Relaxed structures from a DFT study of RuCp2 adsorbed on bare In0.5Ga0.5As(110)

They can include metastable forms and reference structures, such as a clean host or a free molecule. Learned potentials proposed many of the starting structures, and made any amorphous part.

A slab (As30C10Ga15H10In15Ru), relaxed in r2SCAN+rVV10 with the first 24 atoms held:
81
Lattice="10.1604 0 0 -0.0606 14.3474 0 0 0 30" pbc="T T F"
As 9.29 2.441 5
As 2.495 7.223 5.001
As 5.863 12.005 5.002
As 2.868 0.101 5.187
As 6.235 4.884 5.186
As 9.6 9.665 5.185
In 0.324 0.246 5.726
In 3.692 5.027 5.726
In 7.057 9.808 5.729
Ga 7.025 2.679 5.833
Ga 0.23 7.46 5.834
Ga 3.598 12.243 5.835
As 5.894 1.146 7.337
In 0.028 3.471 7.277
As 9.26 5.927 7.338
In 3.393 8.253 7.279
As 2.467 10.711 7.339
In 6.761 13.036 7.279
Ga 3.418 1.101 7.382
Ga 6.785 5.884 7.382
Ga -0.008 10.668 7.379
As 2.648 3.445 7.492
As 6.013 8.226 7.495
As 9.381 13.01 7.493
As 5.923 4.771 9.438
As 9.296 9.552 9.437
As 2.5 14.327 9.435
In 6.846 2.316 9.478
As 9.47 2.272 9.532
Ga 3.439 4.696 9.48
In 0.05 7.093 9.488
As 2.677 7.06 9.541
Ga 6.811 9.467 9.493
As 6.048 11.83 9.529
In 3.424 11.868 9.488
Ga 0.015 14.252 9.485
As 2.527 3.518 11.464
As 5.921 8.327 11.499
As 9.271 13.081 11.472
As 6.07 1.003 11.607
Ga 0.063 3.46 11.587
As 9.426 5.803 11.637
Ga 3.456 8.246 11.593
As 2.65 10.588 11.641
Ga 6.806 13.007 11.584
In 3.447 1.066 11.685
In 6.799 5.857 11.694
In 0.019 10.625 11.698
Ga 7.124 2.572 13.112
Ga 0.318 7.398 13.132
Ga 3.718 12.179 13.132
In 0.304 0.255 13.233
In 3.657 5.029 13.228
In 6.992 9.766 13.4
As 9.461 2.597 13.779
As 2.659 7.373 13.781
As 6.059 12.185 13.774
As 6.125 4.609 13.955
As 9.526 9.454 13.972
As 2.714 14.226 13.963
H 5.558 7.405 14.503
C 5.995 7.993 15.294
H 4.545 9.703 15.519
H 7.788 6.787 15.881
C 5.44 9.205 15.858
C 7.158 7.644 16.061
H 3.553 5.507 16.633
C 6.282 9.599 16.946
C 7.335 8.641 17.065
Ru 5.413 7.636 17.348
C 3.938 6.04 17.489
H 6.147 10.477 17.558
H 2.519 7.761 17.678
H 8.135 8.672 17.789
C 3.388 7.236 18.044
H 5.724 4.828 18.075
C 5.088 5.681 18.253
C 4.2 7.617 19.155
C 5.253 6.658 19.283
H 4.048 8.478 19.787
H 6.032 6.667 20.029

A slab (As30C10Ga15H10In15Ru), relaxed in r2SCAN+rVV10 with the first 24 atoms held:
81
Lattice="10.1604 0 0 -0.0606 14.3474 0 0 0 30" pbc="T T F"
As 9.29 2.441 5
As 2.495 7.223 5.001
As 5.863 12.005 5.002
As 2.868 0.101 5.187
As 6.235 4.884 5.186
As 9.6 9.665 5.185
In 0.324 0.246 5.726
In 3.692 5.027 5.726
In 7.057 9.808 5.729
Ga 7.025 2.679 5.833
Ga 0.23 7.46 5.834
Ga 3.598 12.243 5.835
As 5.894 1.146 7.337
In 0.028 3.471 7.277
As 9.26 5.927 7.338
In 3.393 8.253 7.279
As 2.467 10.711 7.339
In 6.761 13.036 7.279
Ga 3.418 1.101 7.382
Ga 6.785 5.884 7.382
Ga -0.008 10.668 7.379
As 2.648 3.445 7.492
As 6.013 8.226 7.495
As 9.381 13.01 7.493
As 5.926 4.762 9.434
As 9.289 9.555 9.435
As 2.501 14.335 9.441
In 6.85 2.303 9.488
As 9.473 2.266 9.528
Ga 3.442 4.687 9.485
In 0.051 7.099 9.478
As 2.675 7.053 9.533
Ga 6.805 9.479 9.48
As 6.043 11.843 9.54
In 3.416 11.877 9.488
Ga 0.016 14.251 9.492
As 2.537 3.517 11.473
As 5.893 8.301 11.465
As 9.284 13.111 11.497
As 6.075 1.023 11.642
Ga 0.072 3.445 11.583
As 9.436 5.789 11.608
Ga 3.428 8.242 11.587
As 2.628 10.584 11.634
Ga 6.819 13.029 11.593
In 3.444 1.06 11.703
In 6.812 5.849 11.684
In 0.002 10.641 11.691
Ga 7.144 2.617 13.131
Ga 0.329 7.359 13.114
Ga 3.678 12.178 13.13
In 3.668 5.039 13.233
In 7.022 9.814 13.228
In 0.252 0.202 13.4
As 9.485 2.623 13.773
As 2.667 7.381 13.78
As 6.019 12.155 13.778
As 6.139 4.662 13.963
As 9.491 9.398 13.957
As 2.725 14.232 13.975
H 8.935 12.185 14.502
C 9.325 12.802 15.297
H 7.877 0.121 15.437
C 8.713 14.004 15.819
H 0.969 11.66 15.971
C 0.306 12.499 16.113
H 6.957 10.22 16.606
C 9.561 0.095 16.929
C 0.417 13.519 17.105
Ru 8.675 12.463 17.334
H 9.379 0.979 17.519
C 7.267 10.805 17.459
H 5.765 12.463 17.498
C 6.634 11.993 17.933
H 1.186 13.586 17.858
H 9.07 9.701 18.191
C 8.388 10.53 18.298
C 7.363 12.454 19.071
C 8.449 11.552 19.295
H 7.136 13.331 19.657
H 9.183 11.627 20.083

A slab (As30C10Ga15H10In15Ru), relaxed in r2SCAN+rVV10 with the first 24 atoms held:
81
Lattice="10.1604 0 0 -0.0606 14.3474 0 0 0 30" pbc="T T F"
As 9.29 2.441 5
As 2.495 7.223 5.001
As 5.863 12.005 5.002
As 2.868 0.101 5.187
As 6.235 4.884 5.186
As 9.6 9.665 5.185
In 0.324 0.246 5.726
In 3.692 5.027 5.726
In 7.057 9.808 5.729
Ga 7.025 2.679 5.833
Ga 0.23 7.46 5.834
Ga 3.598 12.243 5.835
As 5.894 1.146 7.337
In 0.028 3.471 7.277
As 9.26 5.927 7.338
In 3.393 8.253 7.279
As 2.467 10.711 7.339
In 6.761 13.036 7.279
Ga 3.418 1.101 7.382
Ga 6.785 5.884 7.382
Ga -0.008 10.668 7.379
As 2.648 3.445 7.492
As 6.013 8.226 7.495
As 9.381 13.01 7.493
As 5.928 4.762 9.435
As 9.29 9.554 9.435
As 2.501 14.335 9.44
In 6.851 2.303 9.488
As 9.474 2.267 9.529
Ga 3.443 4.686 9.485
In 0.052 7.097 9.479
As 2.676 7.053 9.534
Ga 6.806 9.478 9.481
As 6.043 11.842 9.539
In 3.416 11.877 9.488
Ga 0.016 14.251 9.492
As 2.538 3.517 11.473
As 5.896 8.3 11.467
As 9.282 13.11 11.495
As 6.075 1.023 11.642
Ga 0.074 3.444 11.584
As 9.44 5.79 11.613
Ga 3.431 8.242 11.587
As 2.629 10.583 11.632
Ga 6.818 13.028 11.591
In 3.444 1.059 11.702
In 6.815 5.848 11.684
In 0.003 10.642 11.689
Ga 7.147 2.615 13.132
Ga 0.333 7.363 13.116
Ga 3.679 12.175 13.129
In 3.671 5.04 13.234
In 7.026 9.815 13.229
In 0.251 0.196 13.401
As 9.488 2.618 13.774
As 2.671 7.382 13.781
As 6.019 12.153 13.775
As 6.141 4.661 13.962
As 9.496 9.404 13.959
As 2.725 14.23 13.972
H 8.995 12.183 14.513
C 9.328 12.831 15.31
H 7.791 0.069 15.386
C 8.638 14.004 15.801
H 1.009 11.792 16.053
C 0.298 12.596 16.165
H 7.075 10.128 16.584
C 9.428 0.146 16.928
C 0.325 13.63 17.147
Ru 8.635 12.478 17.331
C 7.321 10.743 17.436
H 5.727 12.313 17.4
H 9.182 1.025 17.503
C 6.605 11.899 17.871
H 1.066 13.744 17.922
H 9.157 9.755 18.245
C 8.426 10.545 18.317
C 7.269 12.418 19.024
C 8.396 11.582 19.299
H 6.974 13.289 19.588
H 9.098 11.71 20.107

A slab (As30C10Ga15H10In15Ru), relaxed in r2SCAN+rVV10 with the first 24 atoms held:
81
Lattice="10.1604 0 0 -0.0606 14.3474 0 0 0 30" pbc="T T F"
As 9.29 2.441 5
As 2.495 7.223 5.001
As 5.863 12.005 5.002
As 2.868 0.101 5.187
As 6.235 4.884 5.186
As 9.6 9.665 5.185
In 0.324 0.246 5.726
In 3.692 5.027 5.726
In 7.057 9.808 5.729
Ga 7.025 2.679 5.833
Ga 0.23 7.46 5.834
Ga 3.598 12.243 5.835
As 5.894 1.146 7.337
In 0.028 3.471 7.277
As 9.26 5.927 7.338
In 3.393 8.253 7.279
As 2.467 10.711 7.339
In 6.761 13.036 7.279
Ga 3.418 1.101 7.382
Ga 6.785 5.884 7.382
Ga -0.008 10.668 7.379
As 2.648 3.445 7.492
As 6.013 8.226 7.495
As 9.381 13.01 7.493
As 5.927 4.762 9.434
As 9.29 9.555 9.436
As 2.502 14.334 9.44
In 6.851 2.303 9.487
As 9.475 2.265 9.528
Ga 3.442 4.688 9.484
In 0.052 7.099 9.478
As 2.676 7.054 9.534
Ga 6.806 9.479 9.481
As 6.044 11.843 9.541
In 3.417 11.876 9.489
Ga 0.017 14.249 9.492
As 2.538 3.517 11.472
As 5.894 8.301 11.465
As 9.287 13.11 11.498
As 6.077 1.023 11.64
Ga 0.073 3.443 11.582
As 9.437 5.787 11.607
Ga 3.429 8.243 11.588
As 2.631 10.586 11.637
Ga 6.822 13.029 11.594
In 3.446 1.06 11.7
In 6.813 5.849 11.684
In 0.004 10.64 11.693
Ga 7.145 2.616 13.131
Ga 0.33 7.356 13.112
Ga 3.683 12.181 13.132
In 3.669 5.038 13.233
In 7.023 9.813 13.229
In 0.258 0.202 13.399
As 9.486 2.621 13.773
As 2.667 7.379 13.78
As 6.024 12.156 13.781
As 6.14 4.661 13.963
As 9.492 9.393 13.956
As 2.731 14.236 13.973
H 8.932 12.183 14.503
C 9.356 12.781 15.295
H 7.951 0.133 15.491
C 8.787 13.993 15.843
H 0.992 11.593 15.909
C 0.353 12.446 16.077
H 6.957 10.253 16.637
C 9.674 0.055 16.936
C 0.513 13.454 17.074
Ru 8.755 12.437 17.345
H 9.527 0.937 17.539
C 7.31 10.814 17.489
H 5.853 12.508 17.605
H 1.304 13.496 17.806
C 6.723 12.01 18.003
H 9.106 9.654 18.145
C 8.449 10.497 18.287
C 7.5 12.433 19.124
C 8.569 11.5 19.298
H 7.315 13.305 19.731
H 9.33 11.542 20.062
